Relaxed crystal structures

Li3AgO2 (Ibam), relaxed in r2SCAN:
{"group": "Ibam", "cell": {"a": 4.924, "b": 9.642, "c": 5.274}, "sites": [["Li", "4b", 0.5, 0, 0.25], ["Li", "8g", 0, 0.2494, 0.25], ["Ag", "4c", 0, 0, 0], ["O", "8j", 0.3118, 0.1439, 0]]}

Li2Ag4O3 (C2/m), relaxed in r2SCAN:
{"group": "C2/m", "cell": {"a": 11.557, "b": 5.522, "c": 7.643, "beta": 100.03}, "sites": [["Li", "8j", 0.1757, 0.2514, 0.3492], ["Ag", "2a", 0, 0, 0], ["Ag", "2b", 0, 0.5, 0], ["Ag", "4e", 0.25, 0.25, 0], ["Ag", "8j", 0.4207, 0.2546, 0.3332], ["O", "4i", 0.1735, 0, 0.1603], ["O", "4i", 0.5495, 0, 0.279], ["O", "4i", 0.8048, 0, 0.4357]]}

Ag3BO3 (R-3c), relaxed in r2SCAN:
{"group": "R-3c", "cell": {"a": 10.059, "c": 6.955}, "sites": [["B", "6a", 0, 0, 0.25], ["O", "18e", 0.1362, 0, 0.25], ["Ag", "18e", 0.5377, 0, 0.25]]}

Ag2CaO2 (I41/amd), relaxed in r2SCAN:
{"group": "I4_1/amd", "origin": 2, "cell": {"a": 5.482, "c": 10.212}, "sites": [["Ca", "4a", 0, 0.75, 0.125], ["Ag", "8d", 0, 0, 0.5], ["O", "8e", 0, 0.25, 0.6558]]}

Li3AgO2 (Iba2), relaxed in r2SCAN:
{"group": "Iba2", "cell": {"a": 5.091, "b": 9.41, "c": 5.28}, "sites": [["Li", "4a", 0, 0, 0], ["Li", "8c", 0.1104, 0.2336, 0.0859], ["Ag", "4b", 0, 0.5, 0.275], ["O", "8c", 0.1701, 0.1369, 0.7668]]}
